Relaxed structures from a DFT study of CH3CH(CH3)NC(CH2)NCH(CH3)CH3 adsorbed on Ni/Si-terminated NiSi(111)

They can include metastable forms and reference structures, such as a clean host or a free molecule. Learned potentials proposed many of the starting structures, and made any amorphous part.

A slab (C8H16N2Ni56Si64), relaxed in rev-vdW-DF2 with the first 68 atoms held:
146
Lattice="12.7812 0 0 -2.3901 12.0786 0 0 0 25" pbc="T T F"
Si 12.391 1.375 6
Si 5.402 4.395 6
Si 11.195 7.415 6
Si 4.207 10.434 6
Ni 7.761 0.351 6.214
Ni 0.773 3.371 6.214
Ni 6.566 6.391 6.214
Ni -0.422 9.41 6.214
Si 2.795 2.331 6.349
Si 8.588 5.351 6.349
Si 1.6 8.37 6.349
Si 7.393 11.39 6.349
Si 8.068 2.721 6.425
Si 1.08 5.741 6.425
Si 6.873 8.76 6.425
Si -0.115 11.78 6.425
Ni 10.09 1.681 6.56
Ni 3.102 4.701 6.56
Ni 8.895 7.721 6.56
Ni 1.907 10.74 6.56
Si 5.46 0.657 6.774
Si 11.253 3.677 6.774
Si 4.265 6.697 6.774
Si 10.058 9.716 6.774
Ni 4.741 2.824 7.511
Ni 10.534 5.844 7.511
Ni 3.546 8.863 7.511
Ni 9.339 11.883 7.511
Ni 1.213 1.257 7.78
Ni 7.007 4.277 7.78
Ni 0.018 7.296 7.78
Ni 5.811 10.316 7.78
Si 7.483 0.404 8.517
Si 0.494 3.424 8.517
Si 6.288 6.443 8.517
Si -0.701 9.463 8.517
Ni 8.646 2.4 8.731
Ni 1.658 5.42 8.731
Ni 7.451 8.439 8.731
Ni 0.463 11.459 8.731
Si 10.668 1.36 8.866
Si 3.16 1.75 8.942
Si 3.68 4.379 8.866
Si 8.953 4.77 8.942
Si 9.473 7.399 8.866
Si 1.965 7.789 8.942
Si 2.485 10.419 8.866
Si 7.758 10.809 8.942
Ni 5.182 0.71 9.077
Ni 10.975 3.73 9.077
Ni 3.987 6.749 9.077
Ni 9.78 9.769 9.077
Si 6.345 2.706 9.291
Si -0.643 5.725 9.291
Si 5.15 8.745 9.291
Si -1.838 11.765 9.291
Ni -0.167 1.853 10.028
Ni 5.627 4.873 10.028
Ni -1.362 7.892 10.028
Ni 4.432 10.912 10.028
Ni 9.087 0.286 10.296
Ni 2.099 3.305 10.296
Ni 7.892 6.325 10.296
Ni 0.903 9.345 10.296
Si 8.368 2.453 11.033
Si 1.38 5.472 11.033
Si 7.173 8.492 11.033
Si 0.185 11.512 11.033
Ni 3.74 1.423 11.229
Ni 9.525 4.436 11.206
Ni 2.529 7.466 11.238
Ni 8.341 10.503 11.225
Si 5.748 0.373 11.423
Si 11.528 3.373 11.427
Si 4.532 6.389 11.409
Si 10.349 9.428 11.41
Si 11.022 0.789 11.49
Si 4.045 3.768 11.488
Si 9.82 6.807 11.489
Si 2.833 9.84 11.454
Ni 6.076 2.724 11.573
Ni -0.938 5.754 11.57
Ni 4.862 8.768 11.572
Ni -2.131 11.813 11.584
Si 6.058 10.765 11.709
Si 1.46 1.722 11.794
Si 7.24 4.746 11.752
Si 0.234 7.762 11.792
Ni 0.694 3.899 12.546
Ni 6.477 6.925 12.514
Ni -0.498 9.949 12.539
Ni 7.605 0.901 12.733
Ni 2.942 5.31 12.842
Ni 8.755 8.387 12.843
Ni 9.912 2.328 12.882
Ni 1.757 11.36 12.879
Si 3.47 1.353 13.635
Si 9.185 4.424 13.581
Si 2.169 7.337 13.633
Si 7.994 10.432 13.597
Ni 11.478 0.457 13.732
Ni 4.572 3.461 13.728
Ni 10.301 6.512 13.72
Ni 3.289 9.417 13.653
Ni 5.661 10.506 13.827
Ni 6.847 4.767 13.917
Si -0.57 5.346 13.943
Si -1.732 11.412 13.941
Ni 1.058 1.604 13.978
Si 11.886 2.824 14.013
Si 4.865 5.841 14.019
Ni -0.163 7.63 13.985
Si 5.189 8.284 13.955
Si 10.699 8.892 14.027
Si 3.7 11.698 14.03
Si 6.64 2.528 14.079
Si 2.329 3.493 14.229
Si 8.086 6.634 14.24
Si 1.093 9.534 14.241
Si 9.268 0.494 14.309
N 7.144 2.175 15.751
N 8.642 0.414 16.092
C 7.35 0.854 16.093
C 3.813 12.063 16.067
H 9.609 3.356 16.16
H 7.228 4.173 16.19
H 8.666 11.105 16.166
H 5.261 0.447 16.383
H 3.949 11.047 16.449
H 6.285 10.401 16.562
C 7.504 3.24 16.725
C 6.644 11.355 16.995
C 8.989 3.333 17.068
C 8.164 11.301 17.123
H 10.939 0.178 17.512
H 9.172 4.263 17.629
H 9.322 2.486 17.684
H 5.557 3.124 17.687
H 8.444 10.498 17.82
C 6.62 3.13 17.968
C 6.038 11.548 18.388
H 4.943 11.589 18.383
H 6.838 2.211 18.534
H 6.799 3.987 18.633
H 8.809 0.396 18.843
H 6.341 10.707 19.028

A slab (C8H16N2Ni56Si64), relaxed in rev-vdW-DF2 with the first 68 atoms held:
146
Lattice="12.7812 0 0 -2.3901 12.0786 0 0 0 25" pbc="T T F"
Si 12.391 1.375 6
Si 5.402 4.395 6
Si 11.195 7.415 6
Si 4.207 10.434 6
Ni 7.761 0.351 6.214
Ni 0.773 3.371 6.214
Ni 6.566 6.391 6.214
Ni -0.422 9.41 6.214
Si 2.795 2.331 6.349
Si 8.588 5.351 6.349
Si 1.6 8.37 6.349
Si 7.393 11.39 6.349
Si 8.068 2.721 6.425
Si 1.08 5.741 6.425
Si 6.873 8.76 6.425
Si -0.115 11.78 6.425
Ni 10.09 1.681 6.56
Ni 3.102 4.701 6.56
Ni 8.895 7.721 6.56
Ni 1.907 10.74 6.56
Si 5.46 0.657 6.774
Si 11.253 3.677 6.774
Si 4.265 6.697 6.774
Si 10.058 9.716 6.774
Ni 4.741 2.824 7.511
Ni 10.534 5.844 7.511
Ni 3.546 8.863 7.511
Ni 9.339 11.883 7.511
Ni 1.213 1.257 7.78
Ni 7.007 4.277 7.78
Ni 0.018 7.296 7.78
Ni 5.811 10.316 7.78
Si 7.483 0.404 8.517
Si 0.494 3.424 8.517
Si 6.288 6.443 8.517
Si -0.701 9.463 8.517
Ni 8.646 2.4 8.731
Ni 1.658 5.42 8.731
Ni 7.451 8.439 8.731
Ni 0.463 11.459 8.731
Si 10.668 1.36 8.866
Si 3.16 1.75 8.942
Si 3.68 4.379 8.866
Si 8.953 4.77 8.942
Si 9.473 7.399 8.866
Si 1.965 7.789 8.942
Si 2.485 10.419 8.866
Si 7.758 10.809 8.942
Ni 5.182 0.71 9.077
Ni 10.975 3.73 9.077
Ni 3.987 6.749 9.077
Ni 9.78 9.769 9.077
Si 6.345 2.706 9.291
Si -0.643 5.725 9.291
Si 5.15 8.745 9.291
Si -1.838 11.765 9.291
Ni -0.167 1.853 10.028
Ni 5.627 4.873 10.028
Ni -1.362 7.892 10.028
Ni 4.432 10.912 10.028
Ni 9.087 0.286 10.296
Ni 2.099 3.305 10.296
Ni 7.892 6.325 10.296
Ni 0.903 9.345 10.296
Si 8.368 2.453 11.033
Si 1.38 5.472 11.033
Si 7.173 8.492 11.033
Si 0.185 11.512 11.033
Ni 3.719 1.424 11.226
Ni 2.527 7.485 11.245
Ni 8.327 10.482 11.223
Ni 9.517 4.457 11.256
Si 5.755 0.381 11.405
Si 11.521 3.362 11.419
Si 4.547 6.416 11.41
Si 9.813 6.834 11.428
Si 10.335 9.431 11.4
Si 11.02 0.757 11.507
Si 4.021 3.801 11.492
Ni -0.953 5.738 11.53
Si 2.84 9.855 11.475
Ni -2.137 11.779 11.54
Ni 6.047 2.748 11.571
Ni 4.856 8.796 11.584
Si 1.427 1.721 11.8
Si 7.221 4.749 11.795
Si 0.248 7.734 11.826
Si 6.047 10.787 11.796
Ni 7.703 0.894 12.54
Ni 0.697 3.91 12.519
Ni 6.483 6.936 12.544
Ni -0.545 9.928 12.652
Ni 1.766 11.443 12.834
Ni 9.938 2.303 12.871
Ni 2.952 5.392 12.856
Ni 8.74 8.357 12.868
Si 3.41 1.411 13.623
Si 9.152 4.324 13.649
Ni 10.278 6.409 13.6
Si 2.24 7.48 13.627
Si 8.044 10.418 13.633
Ni 11.565 0.437 13.74
Ni 4.516 3.506 13.717
Ni 3.313 9.571 13.721
Si -1.515 11.631 13.818
Si 6.442 2.352 13.938
Si -0.553 5.345 13.864
Ni 1.079 1.756 14.019
Si 11.874 2.854 14.024
Ni 6.822 4.633 13.991
Si 4.9 5.889 14.033
Si 5.242 8.408 13.955
Si 10.632 8.731 14.024
Ni 5.663 10.677 13.984
Si 3.735 11.927 14.005
Ni -0.101 7.638 14.081
Si 2.313 3.633 14.249
Si 8.089 6.53 14.23
Si 9.312 0.489 14.254
Si 1.105 9.758 14.278
N 10.875 9.143 15.701
C -0.531 8.774 15.94
N 0.484 9.802 15.91
H 8.987 9.72 16.216
C -0.206 7.458 16.258
H 4.36 0.002 16.406
H -1.001 6.75 16.493
H 0.801 7.202 16.587
H 3.194 9.807 16.651
C 9.926 9.511 16.764
H -2.249 11.605 16.795
H 2.692 0.167 17.008
H 9.336 7.455 17.184
C 1.123 10.232 17.177
C 1.268 11.753 17.19
C 2.467 9.545 17.436
H 2.372 8.45 17.458
C 10.33 10.787 17.502
C 9.662 8.354 17.729
H 0.424 9.935 17.979
H -1.555 10.625 18.119
H 4.057 0.015 18.157
H 9.517 11.104 18.172
H 10.568 8.106 18.305
H 8.874 8.63 18.444
H 2.88 9.869 18.404

A slab (C8H16N2Ni56Si64), relaxed in rev-vdW-DF2 with the first 68 atoms held:
146
Lattice="12.7812 0 0 -2.3901 12.0786 0 0 0 25" pbc="T T F"
Si 12.391 1.375 6
Si 5.402 4.395 6
Si 11.195 7.415 6
Si 4.207 10.434 6
Ni 7.761 0.351 6.214
Ni 0.773 3.371 6.214
Ni 6.566 6.391 6.214
Ni -0.422 9.41 6.214
Si 2.795 2.331 6.349
Si 8.588 5.351 6.349
Si 1.6 8.37 6.349
Si 7.393 11.39 6.349
Si 8.068 2.721 6.425
Si 1.08 5.741 6.425
Si 6.873 8.76 6.425
Si -0.115 11.78 6.425
Ni 10.09 1.681 6.56
Ni 3.102 4.701 6.56
Ni 8.895 7.721 6.56
Ni 1.907 10.74 6.56
Si 5.46 0.657 6.774
Si 11.253 3.677 6.774
Si 4.265 6.697 6.774
Si 10.058 9.716 6.774
Ni 4.741 2.824 7.511
Ni 10.534 5.844 7.511
Ni 3.546 8.863 7.511
Ni 9.339 11.883 7.511
Ni 1.213 1.257 7.78
Ni 7.007 4.277 7.78
Ni 0.018 7.296 7.78
Ni 5.811 10.316 7.78
Si 7.483 0.404 8.517
Si 0.494 3.424 8.517
Si 6.288 6.443 8.517
Si -0.701 9.463 8.517
Ni 8.646 2.4 8.731
Ni 1.658 5.42 8.731
Ni 7.451 8.439 8.731
Ni 0.463 11.459 8.731
Si 10.668 1.36 8.866
Si 3.16 1.75 8.942
Si 3.68 4.379 8.866
Si 8.953 4.77 8.942
Si 9.473 7.399 8.866
Si 1.965 7.789 8.942
Si 2.485 10.419 8.866
Si 7.758 10.809 8.942
Ni 5.182 0.71 9.077
Ni 10.975 3.73 9.077
Ni 3.987 6.749 9.077
Ni 9.78 9.769 9.077
Si 6.345 2.706 9.291
Si -0.643 5.725 9.291
Si 5.15 8.745 9.291
Si -1.838 11.765 9.291
Ni -0.167 1.853 10.028
Ni 5.627 4.873 10.028
Ni -1.362 7.892 10.028
Ni 4.432 10.912 10.028
Ni 9.087 0.286 10.296
Ni 2.099 3.305 10.296
Ni 7.892 6.325 10.296
Ni 0.903 9.345 10.296
Si 8.368 2.453 11.033
Si 1.38 5.472 11.033
Si 7.173 8.492 11.033
Si 0.185 11.512 11.033
Ni 3.739 1.422 11.235
Ni 9.525 4.437 11.213
Ni 2.534 7.472 11.251
Ni 8.313 10.506 11.266
Si 5.761 0.398 11.374
Si 11.547 3.391 11.408
Si 4.537 6.387 11.412
Si 10.332 9.428 11.414
Si 2.833 9.852 11.419
Si 11.033 0.789 11.46
Si 4.035 3.774 11.492
Si 9.818 6.811 11.493
Ni 4.852 8.757 11.544
Ni 6.066 2.75 11.568
Ni -0.938 5.761 11.571
Ni -2.123 11.807 11.587
Si 1.454 1.724 11.794
Si 7.241 4.752 11.777
Si 0.239 7.761 11.792
Si 6.024 10.771 11.802
Ni 0.707 3.905 12.539
Ni 6.483 6.93 12.524
Ni -0.501 9.94 12.532
Ni 7.621 0.935 12.69
Ni 9.949 2.346 12.838
Ni 2.948 5.318 12.853
Ni 8.742 8.378 12.86
Ni 1.752 11.36 12.865
Si 3.482 1.371 13.633
Si 9.195 4.409 13.592
Si 2.178 7.34 13.643
Ni 3.3 9.428 13.589
Ni 11.526 0.457 13.687
Ni 4.539 3.488 13.741
Ni 10.299 6.505 13.724
Si 8.026 10.424 13.672
Si -0.559 5.348 13.941
Si 5.258 8.364 13.91
Si 3.681 11.787 13.931
Ni 1.078 1.592 13.982
Si 6.518 2.469 14.047
Si 11.916 2.828 13.989
Ni 6.843 4.709 13.958
Si 4.884 5.872 14.018
Ni -0.158 7.626 13.987
Si 10.702 8.877 14.025
Ni 5.67 10.66 14.015
Si -1.721 11.392 13.955
Si 9.344 0.525 14.213
Si 1.101 9.531 14.22
Si 2.303 3.507 14.254
Si 8.082 6.59 14.257
N 4.497 11.72 15.584
N 8.862 0.895 15.928
C 7.506 0.85 16.048
H 3.562 9.949 16.052
C 6.68 1.982 16.207
H 9.197 3.667 16.188
H 10.749 1.611 16.262
H 5.627 1.817 16.444
H 7.1 2.904 16.604
C 3.976 10.787 16.644
C 9.794 1.649 16.815
H 2.042 11.784 16.805
H 5.914 9.838 16.897
C 9.489 3.121 17.098
H 10.401 3.597 17.488
C 5.099 10.241 17.516
C 2.837 11.392 17.46
H 8.702 3.243 17.857
H 7.885 11.905 17.91
H 5.575 0.121 18.121
C 9.984 0.866 18.114
H 4.709 9.43 18.148
H 2.392 10.608 18.091
H 5.51 11.017 18.177
H 9.056 0.866 18.708
H 10.773 1.337 18.718

A slab (C8H16N2Ni56Si64), relaxed in rev-vdW-DF2 with the first 68 atoms held:
146
Lattice="12.7812 0 0 -2.3901 12.0786 0 0 0 25" pbc="T T F"
Si 12.391 1.375 6
Si 5.402 4.395 6
Si 11.195 7.415 6
Si 4.207 10.434 6
Ni 7.761 0.351 6.214
Ni 0.773 3.371 6.214
Ni 6.566 6.391 6.214
Ni -0.422 9.41 6.214
Si 2.795 2.331 6.349
Si 8.588 5.351 6.349
Si 1.6 8.37 6.349
Si 7.393 11.39 6.349
Si 8.068 2.721 6.425
Si 1.08 5.741 6.425
Si 6.873 8.76 6.425
Si -0.115 11.78 6.425
Ni 10.09 1.681 6.56
Ni 3.102 4.701 6.56
Ni 8.895 7.721 6.56
Ni 1.907 10.74 6.56
Si 5.46 0.657 6.774
Si 11.253 3.677 6.774
Si 4.265 6.697 6.774
Si 10.058 9.716 6.774
Ni 4.741 2.824 7.511
Ni 10.534 5.844 7.511
Ni 3.546 8.863 7.511
Ni 9.339 11.883 7.511
Ni 1.213 1.257 7.78
Ni 7.007 4.277 7.78
Ni 0.018 7.296 7.78
Ni 5.811 10.316 7.78
Si 7.483 0.404 8.517
Si 0.494 3.424 8.517
Si 6.288 6.443 8.517
Si -0.701 9.463 8.517
Ni 8.646 2.4 8.731
Ni 1.658 5.42 8.731
Ni 7.451 8.439 8.731
Ni 0.463 11.459 8.731
Si 10.668 1.36 8.866
Si 3.16 1.75 8.942
Si 3.68 4.379 8.866
Si 8.953 4.77 8.942
Si 9.473 7.399 8.866
Si 1.965 7.789 8.942
Si 2.485 10.419 8.866
Si 7.758 10.809 8.942
Ni 5.182 0.71 9.077
Ni 10.975 3.73 9.077
Ni 3.987 6.749 9.077
Ni 9.78 9.769 9.077
Si 6.345 2.706 9.291
Si -0.643 5.725 9.291
Si 5.15 8.745 9.291
Si -1.838 11.765 9.291
Ni -0.167 1.853 10.028
Ni 5.627 4.873 10.028
Ni -1.362 7.892 10.028
Ni 4.432 10.912 10.028
Ni 9.087 0.286 10.296
Ni 2.099 3.305 10.296
Ni 7.892 6.325 10.296
Ni 0.903 9.345 10.296
Si 8.368 2.453 11.033
Si 1.38 5.472 11.033
Si 7.173 8.492 11.033
Si 0.185 11.512 11.033
Ni 3.726 1.427 11.217
Ni 9.524 4.44 11.232
Ni 8.325 10.488 11.206
Ni 2.518 7.487 11.271
Si 5.777 0.399 11.387
Si 11.533 3.365 11.42
Si 4.534 6.407 11.418
Si 9.819 6.809 11.445
Si 10.332 9.442 11.375
Si 2.851 9.854 11.446
Si 11.03 0.755 11.502
Si 4.019 3.802 11.502
Ni -0.952 5.735 11.541
Ni 6.051 2.756 11.574
Ni 4.862 8.788 11.583
Ni -2.115 11.786 11.577
Si 1.434 1.729 11.803
Si 7.235 4.745 11.79
Si 0.24 7.736 11.842
Si 6.045 10.788 11.79
Ni 7.714 0.899 12.545
Ni 0.699 3.911 12.546
Ni 6.482 6.922 12.534
Ni -0.531 9.945 12.61
Ni 8.709 8.332 12.84
Ni 1.797 11.459 12.779
Ni 9.958 2.301 12.871
Ni 2.939 5.378 12.876
Si 3.418 1.392 13.615
Si 9.189 4.342 13.635
Si 8.027 10.406 13.59
Ni 11.576 0.4 13.731
Ni 4.505 3.497 13.728
Ni 10.292 6.449 13.662
Si 2.202 7.472 13.664
Ni 3.335 9.555 13.679
Si 6.433 2.345 13.939
Si -0.514 5.396 13.893
Si 5.264 8.397 13.949
Si 10.622 8.766 13.886
Ni 1.077 1.639 14.019
Si 11.9 2.829 14.023
Ni 6.831 4.621 13.979
Si 4.902 5.876 14.031
Ni 5.666 10.673 13.979
Si -1.565 11.451 14.037
Si 3.743 11.918 13.987
Ni -0.134 7.722 14.117
Si 9.33 0.485 14.247
Si 8.078 6.519 14.238
Si 1.163 9.82 14.217
Si 2.292 3.567 14.277
N -1.84 9.826 15.425
C -0.561 9.221 15.864
N 0.569 10.07 15.856
H 9.141 10.668 15.95
C -0.506 7.9 16.291
H 4.681 0.08 16.427
H -1.411 7.326 16.477
H 8.989 8.187 16.464
H 3.304 9.778 16.543
C 9.946 10.153 16.506
H 0.413 7.535 16.749
H -1.826 12.023 16.992
H 3.053 0.371 17.087
C 1.286 10.359 17.126
C 9.338 8.935 17.192
C 1.58 11.856 17.213
H 2.359 8.449 17.251
C 2.557 9.529 17.313
C 10.534 11.145 17.503
H 8.464 9.259 17.777
H 10.046 8.456 17.885
H 0.577 10.09 17.928
H -1.462 10.677 18.117
H 4.424 0.024 18.185
H 9.741 11.491 18.181
H 3.001 9.739 18.299
